Relaxed structures from a DFT study of CH2CHCH adsorbed on Al/Ni-terminated NiAl(110) precovered with 6.4 Al(CH3) per nm²

They can include metastable forms and reference structures, such as a clean host or a free molecule. Learned potentials proposed many of the starting structures, and made any amorphous part.

A slab (Al38C9H22Ni32), relaxed in rev-vdW-DF2 with the first 32 atoms held:
101
Lattice="9.9787 0 0 -3.3262 9.408 0 0 0 25" pbc="T T F"
Ni 0 0 6
Al 2.495 0 6
Ni 4.989 0 6
Al 7.484 0 6
Al -0.832 2.352 6
Ni 1.663 2.352 6
Al 4.158 2.352 6
Ni 6.652 2.352 6
Ni -1.663 4.704 6
Al 0.832 4.704 6
Ni 3.326 4.704 6
Al 5.821 4.704 6
Al -2.495 7.056 6
Ni 0 7.056 6
Al 2.495 7.056 6
Ni 4.989 7.056 6
Al 0.832 1.176 8.037
Ni 3.326 1.176 8.037
Al 5.821 1.176 8.037
Ni 8.316 1.176 8.037
Ni 0 3.528 8.037
Al 2.495 3.528 8.037
Ni 4.989 3.528 8.037
Al 7.484 3.528 8.037
Al -0.832 5.88 8.037
Ni 1.663 5.88 8.037
Al 4.158 5.88 8.037
Ni 6.653 5.88 8.037
Ni -1.663 8.232 8.037
Al 0.832 8.232 8.037
Ni 3.326 8.232 8.037
Al 5.821 8.232 8.037
Ni 1.657 2.285 10.019
Al 9.124 2.316 10.019
Ni 6.621 2.394 10.036
Ni -1.666 4.711 10.013
Al 0.838 4.696 9.992
Ni 4.987 0.021 10.108
Al 7.498 0.046 10.056
Al 4.143 2.365 10.065
Ni 3.344 4.734 10.103
Al 5.806 4.746 10.078
Al 7.479 7.047 10.103
Ni 0.011 7.051 10.145
Al 2.496 7.073 10.12
Ni 4.949 7.074 10.144
Ni -3.304 9.386 10.054
Al -0.816 9.374 10.09
Ni -0.011 3.494 11.899
Al 2.423 3.435 12.005
Al 7.48 3.576 12.005
Ni 1.583 5.685 12.011
Al 0.863 1.131 12.113
Al 5.819 1.325 12.071
Ni 4.928 3.629 12.146
Al -0.866 5.8 12.149
Al 5.824 8.293 12.071
Ni 3.402 8.476 12.101
Ni 3.332 1.119 12.164
Ni 8.36 1.291 12.228
Ni 6.55 5.924 12.221
Ni -1.573 8.162 12.218
Al 0.969 8.164 12.161
Al 4.017 5.936 12.272
H 1.398 5.661 13.699
Al -0.678 2.705 13.947
C 2.204 8.291 13.857
Al 3.995 2.451 13.998
Al 6.019 4.538 14.048
C 2.521 5.847 13.965
Al 7.603 0.083 14.079
Al 7.274 7.216 14.071
Al -0.576 9.232 14.082
H 2.057 9.164 14.519
H 2.812 5.007 14.603
C 2.615 7.137 14.551
H 3.008 7.215 15.575
C -0.224 2.977 15.847
C 3.57 2.743 15.922
C 7.52 0.289 16.047
H 0.376 3.896 15.953
C 6.384 4.297 15.983
C 6.872 7.494 15.996
C -0.226 8.95 16.019
H 0.385 2.138 16.219
H 2.575 2.341 16.157
H 6.406 3.231 16.249
H 3.571 3.81 16.189
H 5.873 7.105 16.243
H -0.175 7.865 16.21
H 6.886 8.565 16.24
H 6.733 1.027 16.284
H 7.354 4.736 16.251
H 0.737 9.387 16.319
H 8.457 0.672 16.472
H 8.873 3.062 16.496
H 4.29 2.245 16.589
H 5.618 4.779 16.61
H 3.944 8.769 16.583
H -2.382 6.995 16.656
H -1 9.369 16.677

A slab (Al38C9H22Ni32), relaxed in rev-vdW-DF2 with the first 32 atoms held:
101
Lattice="9.9787 0 0 -3.3262 9.408 0 0 0 25" pbc="T T F"
Ni 0 0 6
Al 2.495 0 6
Ni 4.989 0 6
Al 7.484 0 6
Al -0.832 2.352 6
Ni 1.663 2.352 6
Al 4.158 2.352 6
Ni 6.652 2.352 6
Ni -1.663 4.704 6
Al 0.832 4.704 6
Ni 3.326 4.704 6
Al 5.821 4.704 6
Al -2.495 7.056 6
Ni 0 7.056 6
Al 2.495 7.056 6
Ni 4.989 7.056 6
Al 0.832 1.176 8.037
Ni 3.326 1.176 8.037
Al 5.821 1.176 8.037
Ni 8.316 1.176 8.037
Ni 0 3.528 8.037
Al 2.495 3.528 8.037
Ni 4.989 3.528 8.037
Al 7.484 3.528 8.037
Al -0.832 5.88 8.037
Ni 1.663 5.88 8.037
Al 4.158 5.88 8.037
Ni 6.653 5.88 8.037
Ni -1.663 8.232 8.037
Al 0.832 8.232 8.037
Ni 3.326 8.232 8.037
Al 5.821 8.232 8.037
Ni 0.022 0.003 10.025
Ni 1.685 2.3 10.047
Al -0.804 2.39 10.014
Ni 6.651 2.377 10.024
Al 4.163 9.399 10.004
Ni 4.998 0.003 10.085
Al 4.163 2.354 10.057
Al 0.812 4.679 10.085
Ni 3.319 4.72 10.097
Al 5.803 4.713 10.08
Ni 8.291 4.75 10.068
Ni -0.003 7.036 10.086
Al 2.495 7.033 10.124
Al 7.469 7.075 10.096
Al -0.812 9.385 10.068
Ni 4.951 7.037 10.172
Ni 8.367 1.193 11.896
Al 2.448 3.456 12.009
Al 7.496 3.524 12.023
Al 0.87 1.113 12.12
Ni 3.331 1.162 12.109
Al 5.888 1.248 12.078
Al -0.893 5.894 12.107
Al 0.946 8.147 12.059
Al 5.837 8.309 12.1
Ni 3.398 8.426 12.069
Ni -0.021 3.39 12.22
Ni 4.973 3.495 12.18
Ni 1.536 5.649 12.214
Al 4.111 5.849 12.205
Ni 6.576 5.911 12.182
Ni -1.538 8.268 12.205
C 2.137 8.605 13.711
H 1.897 6.075 13.924
C 3.03 6.265 13.914
Al 8.866 2.036 13.957
Al 3.878 2.486 14.019
Al 6.044 4.529 14.034
Al 7.405 7.166 14.032
Al 0.302 4.566 14.139
C 3.158 7.719 14.103
Al -0.294 9.143 14.078
H 5.566 0.191 14.19
H 3.411 5.648 14.743
H 3.951 8.07 14.777
C 8.773 1.657 15.895
C 3.332 2.804 15.903
C 6.922 7.524 15.924
C 6.237 4.321 15.998
C -0.069 8.931 16.036
H 8.095 0.812 16.101
H 2.328 2.381 16.067
H 3.294 3.876 16.147
C 0.424 4.98 16.066
H 5.893 7.189 16.124
H -3.012 8.605 16.118
H -0.208 1.383 16.276
H 6.157 3.263 16.289
H 7.213 4.695 16.339
H 1.176 5.756 16.275
H -0.055 7.86 16.285
H -0.547 5.346 16.435
H 0.895 9.359 16.351
H 8.425 2.523 16.474
H 4.01 2.326 16.626
H 5.463 4.876 16.55
H -0.863 9.406 16.628
H 0.685 4.085 16.65
H -2.399 7.03 16.654

A slab (Al38C9H22Ni32), relaxed in rev-vdW-DF2 with the first 32 atoms held:
101
Lattice="9.9787 0 0 -3.3262 9.408 0 0 0 25" pbc="T T F"
Ni 0 0 6
Al 2.495 0 6
Ni 4.989 0 6
Al 7.484 0 6
Al -0.832 2.352 6
Ni 1.663 2.352 6
Al 4.158 2.352 6
Ni 6.652 2.352 6
Ni -1.663 4.704 6
Al 0.832 4.704 6
Ni 3.326 4.704 6
Al 5.821 4.704 6
Al -2.495 7.056 6
Ni 0 7.056 6
Al 2.495 7.056 6
Ni 4.989 7.056 6
Al 0.832 1.176 8.037
Ni 3.326 1.176 8.037
Al 5.821 1.176 8.037
Ni 8.316 1.176 8.037
Ni 0 3.528 8.037
Al 2.495 3.528 8.037
Ni 4.989 3.528 8.037
Al 7.484 3.528 8.037
Al -0.832 5.88 8.037
Ni 1.663 5.88 8.037
Al 4.158 5.88 8.037
Ni 6.653 5.88 8.037
Ni -1.663 8.232 8.037
Al 0.832 8.232 8.037
Ni 3.326 8.232 8.037
Al 5.821 8.232 8.037
Al -0.806 2.386 9.999
Ni 6.649 2.395 10.022
Al 4.146 9.406 9.993
Ni 6.656 9.387 10.023
Ni 1.708 2.325 10.05
Al 4.172 2.346 10.058
Al 0.823 4.683 10.075
Ni 3.319 4.693 10.102
Al 5.81 4.724 10.077
Ni 8.295 4.726 10.073
Al 2.491 7.042 10.141
Al -2.492 7.061 10.083
Ni 0.041 7.071 10.131
Al -0.824 9.383 10.064
Ni 1.639 9.374 10.113
Ni 4.972 7.064 10.154
Ni 8.335 1.209 11.878
Al 0.812 1.149 11.993
Al 5.894 1.208 12.022
Al -0.832 5.858 12.048
Ni 3.449 8.394 12.041
Ni 3.32 1.154 12.101
Al 2.486 3.425 12.105
Al 7.468 3.545 12.089
Al 4.114 5.875 12.111
Ni -0.036 3.419 12.165
Ni 5.011 3.508 12.162
Ni 1.594 5.646 12.18
Ni 6.603 5.935 12.184
Ni -1.632 8.232 12.168
Al 5.855 8.306 12.172
Al 0.862 8.201 12.29
C 2.25 8.549 13.718
H 1.924 6.099 13.834
Al 8.969 1.994 13.928
C 3.078 6.203 13.861
Al 2.26 0.184 14.02
Al 4.252 2.26 14.002
Al 5.716 4.779 14.044
Al -2.219 6.877 14.048
Al 0.368 4.569 14.098
C 3.258 7.652 14.083
H 5.647 0.115 14.231
H 3.346 5.564 14.712
H 4.059 7.957 14.772
C 1.816 0.5 15.929
C 4.696 1.858 15.902
C 8.527 1.867 15.852
C 0.932 4.681 15.989
C 5.389 5.002 15.996
C -1.862 6.713 15.998
H 4.66 0.776 16.098
H 7.968 0.941 16.064
H 1.792 1.578 16.147
H 5.71 2.21 16.138
H 7.885 2.715 16.143
H 1.824 4.048 16.14
H 0.829 0.081 16.166
H 5.359 6.074 16.244
H -0.874 7.133 16.238
H 4.435 4.556 16.31
H -1.864 5.661 16.313
H 1.195 5.708 16.284
H -0.564 1.887 16.498
H 2.546 0.038 16.608
H 4.005 2.341 16.608
H 6.178 4.546 16.612
H 7.372 7.242 16.61
H 0.15 4.319 16.672

A slab (Al38C9H22Ni32), relaxed in rev-vdW-DF2 with the first 32 atoms held:
101
Lattice="9.9787 0 0 -3.3262 9.408 0 0 0 25" pbc="T T F"
Ni 0 0 6
Al 2.495 0 6
Ni 4.989 0 6
Al 7.484 0 6
Al -0.832 2.352 6
Ni 1.663 2.352 6
Al 4.158 2.352 6
Ni 6.652 2.352 6
Ni -1.663 4.704 6
Al 0.832 4.704 6
Ni 3.326 4.704 6
Al 5.821 4.704 6
Al -2.495 7.056 6
Ni 0 7.056 6
Al 2.495 7.056 6
Ni 4.989 7.056 6
Al 0.832 1.176 8.037
Ni 3.326 1.176 8.037
Al 5.821 1.176 8.037
Ni 8.316 1.176 8.037
Ni 0 3.528 8.037
Al 2.495 3.528 8.037
Ni 4.989 3.528 8.037
Al 7.484 3.528 8.037
Al -0.832 5.88 8.037
Ni 1.663 5.88 8.037
Al 4.158 5.88 8.037
Ni 6.653 5.88 8.037
Ni -1.663 8.232 8.037
Al 0.832 8.232 8.037
Ni 3.326 8.232 8.037
Al 5.821 8.232 8.037
Al -0.809 2.387 9.998
Ni 6.647 2.396 10.022
Al 4.143 9.407 9.993
Ni 6.654 9.388 10.023
Ni 1.705 2.327 10.05
Al 4.17 2.347 10.058
Al 0.822 4.685 10.074
Ni 3.317 4.694 10.101
Al 5.807 4.725 10.077
Ni 8.293 4.727 10.073
Al 2.489 7.044 10.141
Al -2.495 7.062 10.082
Ni 0.039 7.074 10.132
Al -0.826 9.384 10.064
Ni 1.636 9.376 10.112
Ni 4.969 7.066 10.154
Ni 8.331 1.211 11.878
Al 0.807 1.152 11.993
Al 5.89 1.21 12.022
Al -0.836 5.862 12.046
Ni 3.445 8.396 12.043
Ni 3.314 1.157 12.101
Al 2.481 3.429 12.105
Al 7.464 3.547 12.088
Al 4.109 5.877 12.112
Ni -0.04 3.421 12.164
Ni 5.008 3.509 12.162
Ni 1.59 5.65 12.178
Ni 6.597 5.937 12.183
Ni -1.637 8.235 12.167
Al 5.851 8.308 12.173
Al 0.858 8.205 12.29
C 2.245 8.553 13.719
H 1.915 6.102 13.834
Al 8.964 1.999 13.928
C 3.069 6.205 13.861
Al 2.253 0.186 14.02
Al 4.245 2.263 14.002
Al 5.711 4.781 14.043
Al -2.222 6.877 14.048
Al 0.355 4.577 14.096
C 3.251 7.654 14.084
H 5.643 0.117 14.234
H 3.336 5.565 14.711
H 4.053 7.957 14.773
C 8.507 1.876 15.85
C 1.796 0.513 15.924
C 4.678 1.861 15.904
C 0.915 4.695 15.988
C 5.379 5.005 15.994
C -1.878 6.727 16.001
H 4.648 0.778 16.099
H 7.959 0.943 16.062
H 1.766 1.593 16.134
H 5.688 2.217 16.15
H 7.852 2.717 16.129
H 1.808 4.066 16.145
H 0.808 0.093 16.158
H 5.346 6.077 16.24
H -0.894 7.153 16.247
H 4.425 4.557 16.306
H -1.878 5.676 16.323
H 1.173 5.725 16.281
H -0.591 1.911 16.505
H 2.523 0.061 16.613
H 3.979 2.339 16.606
H 6.166 4.551 16.615
H 7.348 7.257 16.603
H 0.131 4.333 16.669

A slab (Al38C6H18Ni32), relaxed in rev-vdW-DF2 with the first 32 atoms held:
94
Lattice="9.9787 0 0 -3.3262 9.408 0 0 0 25" pbc="T T F"
Ni 0 0 6
Al 2.495 0 6
Ni 4.989 0 6
Al 7.484 0 6
Al -0.832 2.352 6
Ni 1.663 2.352 6
Al 4.158 2.352 6
Ni 6.652 2.352 6
Ni -1.663 4.704 6
Al 0.832 4.704 6
Ni 3.326 4.704 6
Al 5.821 4.704 6
Al -2.495 7.056 6
Ni 0 7.056 6
Al 2.495 7.056 6
Ni 4.989 7.056 6
Al 0.832 1.176 8.037
Ni 3.326 1.176 8.037
Al 5.821 1.176 8.037
Ni 8.316 1.176 8.037
Ni 0 3.528 8.037
Al 2.495 3.528 8.037
Ni 4.989 3.528 8.037
Al 7.484 3.528 8.037
Al -0.832 5.88 8.037
Ni 1.663 5.88 8.037
Al 4.158 5.88 8.037
Ni 6.653 5.88 8.037
Ni -1.663 8.232 8.037
Al 0.832 8.232 8.037
Ni 3.326 8.232 8.037
Al 5.821 8.232 8.037
Al 7.483 0 10.029
Al 2.495 7.056 10.028
Ni 0.004 0.001 10.059
Ni 4.966 0.001 10.064
Ni 1.685 2.348 10.061
Al 4.171 2.345 10.097
Al -0.815 2.378 10.056
Ni 6.66 2.378 10.052
Al 0.814 4.679 10.055
Ni 3.318 4.679 10.052
Al 5.807 4.711 10.097
Ni 8.293 4.709 10.06
Al -2.499 7.066 10.098
Ni -0.005 7.055 10.059
Ni 5.012 7.055 10.064
Al -0.828 9.398 10.097
Ni 3.326 8.232 11.948
Al 0.831 1.188 12.043
Ni 8.321 1.19 11.988
Al -0.833 5.869 12.044
Ni 1.658 5.867 11.986
Al 5.91 1.136 12.076
Al 2.518 3.496 12.113
Al 7.46 3.56 12.111
Al 4.068 5.92 12.078
Ni 3.405 1.114 12.204
Ni 0.001 3.529 12.23
Ni 4.989 3.527 12.207
Ni 6.573 5.941 12.205
Ni -1.663 8.232 12.204
Al 0.876 8.171 12.179
Al 5.776 8.293 12.179
Al 9.054 2.194 13.978
Al 0.924 4.867 13.978
Al 2.302 0.144 14.061
Al 4.369 2.206 14.064
Al 5.611 4.847 14.065
Al -2.306 6.915 14.061
C 8.737 2.148 15.922
C 1.234 4.929 15.922
C 1.936 0.446 15.988
C 4.877 1.87 15.95
C 5.105 5.17 15.953
C -1.95 6.627 15.992
H 4.956 0.783 16.114
H 5.025 6.255 16.125
H 8.239 1.213 16.223
H 1.953 1.522 16.218
H 5.859 2.314 16.168
H 8.079 2.985 16.209
H 1.895 4.098 16.22
H 4.125 4.723 16.17
H 8.012 5.553 16.231
H 1.726 5.87 16.216
H 0.946 0.056 16.264
H -0.962 7.021 16.272
H -0.313 2.247 16.501
H 0.302 4.832 16.498
H 7.279 7.119 16.628
H -0.644 9.366 16.633
H 4.16 2.27 16.681
H 5.824 4.766 16.68
